Relaxed structures: Pm-3m FeNi3(100) on Fd-3m Si(100)

5 cells of FeNi3(100) on 4 of Si(100), with [02-1] along [011]; the film is strained by −2.0% and −2.0% in the plane and +2.2% along its normal. The learned potential PET-MAD placed the film on the substrate, for up to three pairs of terminations. DFT then relaxed up to 6 Å on each side of the interface, with the rest of the substrate held and the rest of the film rigid, and the same atoms of each slab alone.

The interface (20 Fe, 8 H, 60 Ni and 68 Si atoms), relaxed in r2SCAN+rVV10:
156
Lattice="7.6806 0 0 0 7.6806 0 0 0 50.4" pbc="T T F"
H 1.923 1.66 6.832
H 5.763 1.66 6.832
H 1.923 5.5 6.832
H 5.763 5.5 6.832
H 1.915 3.691 7.981
H 5.755 3.691 7.981
H 1.915 7.531 7.981
H 5.755 7.531 7.981
Si 1.92 2.223 8.205
Si 5.76 2.223 8.205
Si 1.92 6.063 8.205
Si 5.76 6.063 8.205
Si 3.839 1.895 9.496
Si 7.679 1.895 9.496
Si 3.839 5.736 9.496
Si 7.679 5.736 9.496
Si 0 3.818 10.853
Si 3.841 3.818 10.853
Si 0 7.658 10.853
Si 3.841 7.658 10.853
Si 1.92 0.002 12.209
Si 5.76 0.002 12.209
Si 1.92 3.842 12.209
Si 5.76 3.842 12.209
Si 1.92 1.92 13.563
Si 5.76 1.92 13.563
Si 1.92 5.76 13.563
Si 5.76 5.76 13.563
Si 0 1.92 14.921
Si 3.84 1.92 14.921
Si 0 5.76 14.921
Si 3.84 5.76 14.921
Si 0 0 16.279
Si 3.84 0 16.279
Si 0 3.84 16.279
Si 3.84 3.84 16.279
Si 1.92 0 17.637
Si 5.76 0 17.637
Si 1.92 3.84 17.637
Si 5.76 3.84 17.637
Si 1.92 1.92 18.994
Si 5.76 1.92 18.994
Si 1.92 5.76 18.994
Si 5.76 5.76 18.994
Si 0 1.92 20.352
Si 3.84 1.92 20.352
Si 0 5.76 20.352
Si 3.84 5.76 20.352
Si 0 0 21.71
Si 3.84 0 21.71
Si 0 3.84 21.71
Si 3.84 3.84 21.71
Si 1.92 0 23.068
Si 5.76 0 23.068
Si 1.92 3.84 23.068
Si 5.76 3.84 23.068
Si 1.92 1.92 24.425
Si 5.76 1.92 24.425
Si 1.92 5.76 24.425
Si 5.76 5.76 24.425
Si 3.844 1.898 25.752
Si 7.68 1.916 25.831
Si 3.84 5.76 25.831
Si 7.678 5.776 25.752
Si 3.67 3.767 27.14
Si 0.174 3.908 27.141
Si 4.027 0.049 27.179
Si 7.493 7.625 27.176
Si 5.761 3.839 28.14
Si 1.918 7.678 28.156
Si 1.924 3.831 28.873
Si 5.762 7.671 28.98
Si 1.199 1.642 29.587
Si 6.484 2.213 29.582
Si 5.013 5.456 29.582
Si 2.615 6.027 29.587
Ni 4.949 1.47 31.021
Ni 2.717 2.35 31.047
Ni 5.749 3.834 30.956
Ni 6.55 6.198 31.019
Ni 1.909 7.674 30.972
Ni 7.299 0.733 31.072
Ni 0.369 3.097 31.092
Ni 3.446 4.569 31.087
Ni 1.099 5.319 31.05
Ni 4.198 6.934 31.075
Fe 3.43 0.772 32.818
Ni 1.153 1.525 32.837
Fe 6.501 2.294 32.809
Ni 4.233 3.055 32.833
Ni 7.263 4.612 32.834
Fe 4.995 5.372 32.808
Ni 2.663 6.141 32.837
Fe 0.386 6.896 32.818
Fe 1.908 3.833 32.85
Ni 5.748 7.673 32.858
Ni 7.288 0.763 34.615
Ni 4.981 1.529 34.622
Ni 2.678 2.297 34.622
Ni 0.366 3.065 34.61
Ni 5.748 3.833 34.627
Ni 3.45 4.601 34.61
Ni 1.138 5.369 34.622
Ni 6.515 6.137 34.622
Ni 4.208 6.904 34.615
Ni 1.908 7.673 34.623
Fe 3.444 0.761 36.404
Ni 1.14 1.529 36.404
Fe 6.516 2.297 36.404
Ni 4.212 3.065 36.404
Fe 1.908 3.833 36.404
Ni 7.284 4.601 36.404
Fe 4.98 5.369 36.404
Ni 2.676 6.137 36.404
Fe 0.372 6.905 36.404
Ni 5.748 7.674 36.404
Ni 7.284 0.761 38.194
Ni 4.98 1.529 38.194
Ni 2.676 2.297 38.194
Ni 0.372 3.065 38.194
Ni 5.748 3.833 38.194
Ni 3.444 4.601 38.194
Ni 1.14 5.369 38.194
Ni 6.516 6.137 38.194
Ni 4.212 6.905 38.194
Ni 1.908 7.674 38.194
Fe 3.444 0.761 39.985
Ni 1.14 1.529 39.985
Fe 6.516 2.297 39.985
Ni 4.212 3.065 39.985
Fe 1.908 3.833 39.985
Ni 7.284 4.601 39.985
Fe 4.98 5.369 39.985
Ni 2.676 6.137 39.985
Fe 0.372 6.905 39.985
Ni 5.748 7.674 39.985
Ni 7.284 0.761 41.776
Ni 4.98 1.529 41.776
Ni 2.676 2.297 41.776
Ni 0.372 3.065 41.776
Ni 5.748 3.833 41.776
Ni 3.444 4.601 41.776
Ni 1.14 5.369 41.776
Ni 6.516 6.137 41.776
Ni 4.212 6.905 41.776
Ni 1.908 7.674 41.776
Fe 3.444 0.761 43.566
Ni 1.14 1.529 43.566
Fe 6.516 2.297 43.566
Ni 4.212 3.065 43.566
Fe 1.908 3.833 43.566
Ni 7.284 4.601 43.566
Fe 4.98 5.369 43.566
Ni 2.676 6.137 43.566
Fe 0.372 6.905 43.566
Ni 5.748 7.674 43.566

The strained slab of Pm-3m FeNi3(100) alone (20 Fe and 60 Ni atoms), relaxed in r2SCAN+rVV10:
80
Lattice="7.6806 0 0 0 7.6806 0 0 0 25.6" pbc="T T F"
Ni 7.284 0.76 6.614
Ni 4.98 1.529 6.614
Ni 2.676 2.296 6.614
Ni 0.372 3.065 6.614
Ni 5.748 3.833 6.614
Ni 3.444 4.601 6.614
Ni 1.139 5.369 6.614
Ni 6.516 6.137 6.614
Ni 4.212 6.905 6.614
Ni 1.908 7.673 6.614
Fe 3.444 0.76 8.299
Fe 6.516 2.296 8.299
Fe 1.908 3.833 8.299
Fe 4.98 5.369 8.299
Fe 0.372 6.905 8.299
Ni 1.139 1.529 8.353
Ni 4.212 3.065 8.353
Ni 7.284 4.601 8.353
Ni 2.676 6.137 8.353
Ni 5.748 7.673 8.353
Ni 7.284 0.76 10.125
Ni 4.98 1.529 10.125
Ni 2.676 2.297 10.125
Ni 0.372 3.065 10.125
Ni 5.748 3.833 10.125
Ni 3.444 4.601 10.125
Ni 1.14 5.369 10.125
Ni 6.516 6.137 10.125
Ni 4.212 6.905 10.125
Ni 1.908 7.673 10.125
Fe 3.444 0.761 11.905
Ni 1.14 1.529 11.905
Fe 6.516 2.297 11.905
Ni 4.212 3.065 11.905
Fe 1.908 3.833 11.905
Ni 7.284 4.601 11.905
Fe 4.98 5.369 11.905
Ni 2.676 6.137 11.905
Fe 0.372 6.905 11.905
Ni 5.748 7.673 11.905
Ni 7.284 0.761 13.695
Ni 4.98 1.529 13.695
Ni 2.676 2.297 13.695
Ni 0.372 3.065 13.695
Ni 5.748 3.833 13.695
Ni 3.444 4.601 13.695
Ni 1.14 5.369 13.695
Ni 6.516 6.137 13.695
Ni 4.212 6.905 13.695
Ni 1.908 7.673 13.695
Fe 3.444 0.761 15.486
Ni 1.14 1.529 15.486
Fe 6.516 2.297 15.486
Ni 4.212 3.065 15.486
Fe 1.908 3.833 15.486
Ni 7.284 4.601 15.486
Fe 4.98 5.369 15.486
Ni 2.676 6.137 15.486
Fe 0.372 6.905 15.486
Ni 5.748 7.673 15.486
Ni 7.284 0.761 17.277
Ni 4.98 1.529 17.277
Ni 2.676 2.297 17.277
Ni 0.372 3.065 17.277
Ni 5.748 3.833 17.277
Ni 3.444 4.601 17.277
Ni 1.14 5.369 17.277
Ni 6.516 6.137 17.277
Ni 4.212 6.905 17.277
Ni 1.908 7.673 17.277
Fe 3.444 0.761 19.067
Ni 1.14 1.529 19.067
Fe 6.516 2.297 19.067
Ni 4.212 3.065 19.067
Fe 1.908 3.833 19.067
Ni 7.284 4.601 19.067
Fe 4.98 5.369 19.067
Ni 2.676 6.137 19.067
Fe 0.372 6.905 19.067
Ni 5.748 7.673 19.067

The interface (20 Fe, 8 H, 60 Ni and 68 Si atoms), relaxed in r2SCAN+rVV10:
156
Lattice="7.6806 0 0 0 7.6806 0 0 0 50.4" pbc="T T F"
H 1.923 1.66 6.665
H 5.763 1.66 6.665
H 1.923 5.5 6.665
H 5.763 5.5 6.665
H 1.915 3.691 7.815
H 5.755 3.691 7.815
H 1.915 7.531 7.815
H 5.755 7.531 7.815
Si 1.92 2.223 8.039
Si 5.76 2.223 8.039
Si 1.92 6.063 8.039
Si 5.76 6.063 8.039
Si 3.839 1.895 9.33
Si 7.679 1.895 9.33
Si 3.839 5.736 9.33
Si 7.679 5.736 9.33
Si 0 3.818 10.687
Si 3.841 3.818 10.687
Si 0 7.658 10.687
Si 3.841 7.658 10.687
Si 1.92 0.002 12.043
Si 5.76 0.002 12.043
Si 1.92 3.842 12.043
Si 5.76 3.842 12.043
Si 1.92 1.92 13.397
Si 5.76 1.92 13.397
Si 1.92 5.76 13.397
Si 5.76 5.76 13.397
Si 0 1.92 14.755
Si 3.84 1.92 14.755
Si 0 5.76 14.755
Si 3.84 5.76 14.755
Si 0 0 16.113
Si 3.84 0 16.113
Si 0 3.84 16.113
Si 3.84 3.84 16.113
Si 1.92 0 17.471
Si 5.76 0 17.471
Si 1.92 3.84 17.471
Si 5.76 3.84 17.471
Si 1.92 1.92 18.828
Si 5.76 1.92 18.828
Si 1.92 5.76 18.828
Si 5.76 5.76 18.828
Si 0 1.92 20.186
Si 3.84 1.92 20.186
Si 0 5.76 20.186
Si 3.84 5.76 20.186
Si 0 0 21.544
Si 3.84 0 21.544
Si 0 3.84 21.544
Si 3.84 3.84 21.544
Si 1.92 0 22.902
Si 5.76 0 22.902
Si 1.92 3.84 22.902
Si 5.76 3.84 22.902
Si 1.92 1.92 24.259
Si 5.76 1.92 24.259
Si 1.92 5.76 24.259
Si 5.76 5.76 24.259
Si 3.833 1.938 25.567
Si 0.007 5.745 25.568
Si 0.011 1.92 25.661
Si 3.829 5.762 25.661
Si 3.824 0.078 26.951
Si 3.799 3.781 26.983
Si 0.041 3.9 26.982
Si 0.013 7.604 26.952
Si 1.919 0.001 28.344
Si 5.76 3.84 28.267
Si 5.758 7.679 28.263
Si 1.919 3.84 28.429
Si 1.151 1.867 29.565
Si 6.251 1.938 29.554
Si 5.266 5.74 29.555
Si 2.685 5.814 29.565
Ni 1.919 0.001 30.821
Fe 5.76 3.841 31.192
Fe 7.312 0.663 31.316
Fe 2.787 2.366 31.28
Fe 1.051 5.318 31.281
Fe 4.207 7.022 31.316
Ni 5.023 1.56 31.416
Ni 0.343 3.02 31.363
Ni 3.496 4.664 31.362
Ni 6.495 6.124 31.415
Ni 1.178 1.506 33.046
Ni 2.66 6.178 33.045
Ni 5.759 0.002 33.118
Ni 3.45 0.772 33.073
Ni 6.526 2.309 33.12
Ni 4.227 3.099 33.101
Ni 1.919 3.842 33.066
Ni 7.292 4.585 33.101
Ni 4.992 5.375 33.12
Ni 0.388 6.912 33.073
Ni 1.919 0.002 34.865
Fe 7.304 0.774 34.863
Ni 4.982 1.538 34.879
Fe 2.686 2.305 34.868
Ni 0.395 3.067 34.863
Fe 5.759 3.842 34.884
Ni 3.442 4.618 34.863
Fe 1.152 5.379 34.868
Ni 6.536 6.146 34.879
Fe 4.214 6.911 34.863
Ni 5.759 0.002 36.658
Ni 3.455 0.77 36.658
Ni 1.151 1.538 36.658
Ni 6.527 2.306 36.658
Ni 4.223 3.074 36.658
Ni 1.919 3.842 36.658
Ni 7.295 4.61 36.658
Ni 4.991 5.378 36.658
Ni 2.687 6.146 36.658
Ni 0.383 6.915 36.658
Ni 1.919 0.002 38.448
Fe 7.295 0.77 38.448
Ni 4.991 1.538 38.448
Fe 2.687 2.306 38.448
Ni 0.383 3.074 38.448
Fe 5.759 3.842 38.448
Ni 3.455 4.61 38.448
Fe 1.151 5.378 38.448
Ni 6.527 6.146 38.448
Fe 4.223 6.915 38.448
Ni 5.759 0.002 40.239
Ni 3.455 0.77 40.239
Ni 1.151 1.538 40.239
Ni 6.527 2.306 40.239
Ni 4.223 3.074 40.239
Ni 1.919 3.842 40.239
Ni 7.295 4.61 40.239
Ni 4.991 5.378 40.239
Ni 2.687 6.146 40.239
Ni 0.383 6.915 40.239
Ni 1.919 0.002 42.03
Fe 7.295 0.77 42.03
Ni 4.991 1.538 42.03
Fe 2.687 2.306 42.03
Ni 0.383 3.074 42.03
Fe 5.759 3.842 42.03
Ni 3.455 4.61 42.03
Fe 1.151 5.378 42.03
Ni 6.527 6.146 42.03
Fe 4.223 6.915 42.03
Ni 5.759 0.002 43.821
Ni 3.455 0.77 43.821
Ni 1.151 1.538 43.821
Ni 6.527 2.306 43.821
Ni 4.223 3.074 43.821
Ni 1.919 3.842 43.821
Ni 7.295 4.61 43.821
Ni 4.991 5.378 43.821
Ni 2.687 6.146 43.821
Ni 0.383 6.915 43.821

The strained slab of Pm-3m FeNi3(100) alone (20 Fe and 60 Ni atoms), relaxed in r2SCAN+rVV10:
80
Lattice="7.6806 0 0 0 7.6806 0 0 0 25.6" pbc="T T F"
Fe 7.294 0.771 6.507
Fe 2.686 2.307 6.507
Fe 5.758 3.843 6.507
Fe 1.15 5.379 6.507
Fe 4.222 6.915 6.507
Ni 1.918 0.003 6.63
Ni 4.99 1.539 6.63
Ni 0.382 3.075 6.63
Ni 3.454 4.611 6.63
Ni 6.526 6.147 6.63
Ni 5.758 0.003 8.335
Ni 3.454 0.771 8.335
Ni 1.15 1.539 8.335
Ni 6.526 2.307 8.335
Ni 4.222 3.075 8.335
Ni 1.918 3.843 8.335
Ni 7.294 4.611 8.335
Ni 4.99 5.379 8.335
Ni 2.686 6.147 8.335
Ni 0.382 6.915 8.335
Ni 1.918 0.003 10.129
Fe 7.294 0.771 10.112
Ni 4.99 1.539 10.129
Fe 2.686 2.307 10.112
Ni 0.382 3.075 10.129
Fe 5.758 3.843 10.112
Ni 3.454 4.611 10.129
Fe 1.15 5.379 10.112
Ni 6.526 6.147 10.129
Fe 4.222 6.915 10.112
Ni 5.758 0.003 11.905
Ni 3.454 0.771 11.905
Ni 1.15 1.539 11.905
Ni 6.526 2.307 11.905
Ni 4.222 3.075 11.905
Ni 1.918 3.843 11.905
Ni 7.294 4.611 11.905
Ni 4.99 5.379 11.905
Ni 2.686 6.147 11.905
Ni 0.382 6.915 11.905
Ni 1.918 0.003 13.695
Fe 7.294 0.771 13.695
Ni 4.99 1.539 13.695
Fe 2.686 2.307 13.695
Ni 0.382 3.075 13.695
Fe 5.758 3.843 13.695
Ni 3.454 4.611 13.695
Fe 1.15 5.379 13.695
Ni 6.526 6.147 13.695
Fe 4.222 6.915 13.695
Ni 5.758 0.003 15.486
Ni 3.454 0.771 15.486
Ni 1.15 1.539 15.486
Ni 6.526 2.307 15.486
Ni 4.222 3.075 15.486
Ni 1.918 3.843 15.486
Ni 7.294 4.611 15.486
Ni 4.99 5.379 15.486
Ni 2.686 6.147 15.486
Ni 0.382 6.915 15.486
Ni 1.918 0.003 17.277
Fe 7.294 0.771 17.277
Ni 4.99 1.539 17.277
Fe 2.686 2.307 17.277
Ni 0.382 3.075 17.277
Fe 5.758 3.843 17.277
Ni 3.454 4.611 17.277
Fe 1.15 5.379 17.277
Ni 6.526 6.147 17.277
Fe 4.222 6.915 17.277
Ni 5.758 0.003 19.067
Ni 3.454 0.771 19.067
Ni 1.15 1.539 19.067
Ni 6.526 2.307 19.067
Ni 4.222 3.075 19.067
Ni 1.918 3.843 19.067
Ni 7.294 4.611 19.067
Ni 4.99 5.379 19.067
Ni 2.686 6.147 19.067
Ni 0.382 6.915 19.067
